Relaxed structures: Al0.125Ga0.875Sb/In0.875Al0.0625Ga0.0625As on Al0.125Ga0.875Sb(001)

Each layer is strained to the substrate's lattice, and an alloy is one quasirandom cell.

Bulk In0.875Al0.0625Ga0.0625As, strained in its (001) plane (1 Al, 16 As, 1 Ga and 14 In atoms), relaxed in r2SCAN+rVV10:
32
Lattice="8.6493 0 0 0 8.6493 0 0 0 11.8741" pbc="T T T"
Al 4.346 4.341 0.713
In 8.633 4.344 0.716
In 4.343 8.631 0.712
In 8.63 8.628 0.713
As 2.266 4.338 2.105
As 6.386 4.324 2.136
As 6.487 0.003 2.227
As 2.162 8.643 2.194
In 2.18 2.186 3.681
In 6.471 2.186 3.69
In 2.18 6.468 3.673
In 6.47 6.466 3.681
As 4.335 2.163 5.226
As 8.64 2.171 5.196
As 0.001 6.478 5.163
As 4.324 6.488 5.193
In 4.345 4.344 6.708
In 8.628 4.344 6.7
In 4.344 8.631 6.715
In 8.627 8.63 6.709
As 2.17 0 8.194
As 2.161 4.325 8.164
As 6.487 4.422 8.251
As 6.475 8.546 8.281
In 2.185 2.18 9.676
In 6.467 2.176 9.675
In 2.181 6.47 9.677
Ga 6.467 6.464 9.68
As 8.55 6.485 11.048
As 0.001 2.161 11.132
As 4.421 6.387 11.137
As 4.327 2.263 11.221

A superlattice of the two layers (6 Al, 24 As, 21 Ga, 21 In and 24 Sb atoms), relaxed in r2SCAN:
96
Lattice="8.6493 0 0 0 8.6493 0 0 0 36.1711" pbc="T T T"
Al 0.007 0.001 0.715
Ga 4.317 0.001 0.796
Ga 0.008 4.325 0.783
Ga 4.318 4.325 0.802
Sb 2.148 0.002 2.3
Sb 2.158 4.325 2.321
Sb 6.492 4.33 2.301
Sb 6.502 8.645 2.28
Ga 2.16 2.158 3.835
Al 6.49 2.156 3.825
Ga 2.16 6.494 3.83
Ga 6.49 6.492 3.82
Sb 0.007 2.161 5.366
Sb 4.319 2.161 5.36
Sb 4.327 6.49 5.35
Sb 8.648 6.489 5.356
Ga 0.002 4.327 6.884
Ga 4.323 4.327 6.88
Ga 0.002 8.648 6.887
Ga 4.323 8.648 6.885
Sb 6.488 0 8.407
Sb 2.164 4.328 8.407
Sb 6.486 4.325 8.405
Sb 2.163 8.647 8.409
Ga 2.163 2.164 9.931
Ga 6.488 2.164 9.931
Ga 2.163 6.486 9.931
Ga 6.488 6.486 9.931
Sb 0.001 2.16 11.461
Sb 4.325 2.16 11.454
Sb 0.004 6.488 11.457
Sb 4.323 6.489 11.452
Ga 0.001 4.327 12.976
Ga 4.324 4.327 12.97
Al 0.001 8.645 13.017
Ga 4.324 8.647 12.981
Sb 2.192 0.001 14.542
Sb 2.167 4.325 14.496
Sb 6.483 4.328 14.492
Sb 6.459 8.64 14.536
Ga 2.191 6.468 16.047
Ga 6.459 6.465 16.049
Ga 2.192 2.182 16.05
Al 6.46 2.178 16.054
Sb 0.01 2.162 17.519
Sb 0.003 6.487 17.516
Sb 4.317 2.261 17.619
Sb 4.322 6.391 17.615
In 0.004 0.001 19.26
In 4.321 0.002 19.254
In 0.002 4.323 19.258
Al 4.318 4.323 19.288
As 2.255 4.317 20.689
As 6.391 4.321 20.67
As 2.163 0.013 20.77
As 6.486 0.007 20.753
In 6.471 2.182 22.241
In 2.177 6.472 22.23
In 6.47 6.471 22.222
In 2.179 2.182 22.274
As 4.327 6.488 23.743
As 8.645 6.478 23.716
As 4.345 2.162 23.791
As 8.629 2.171 23.764
In 4.349 4.347 25.267
In 8.623 4.347 25.26
In 4.347 8.627 25.274
In 8.622 8.626 25.268
As 2.168 0 26.749
As 2.16 4.326 26.72
As 6.487 4.423 26.813
As 6.474 8.544 26.842
In 2.184 2.179 28.236
In 6.467 2.175 28.235
In 2.18 6.471 28.235
Ga 6.466 6.464 28.24
As 8.548 6.485 29.606
As 0 2.159 29.695
As 4.422 6.389 29.693
As 4.328 2.261 29.78
Al 4.348 4.343 31.139
In 8.629 4.347 31.148
In 4.347 8.627 31.148
In 8.625 8.623 31.151
As 2.269 4.349 32.521
As 6.381 4.329 32.571
As 2.163 8.632 32.623
As 6.485 8.648 32.676
In 2.186 2.193 34.077
In 6.465 2.193 34.127
In 2.186 6.461 34.111
In 6.465 6.459 34.135
As 0.014 2.188 35.611
As 0.01 6.463 35.622
As 4.312 2.168 35.659
As 4.316 6.484 35.672
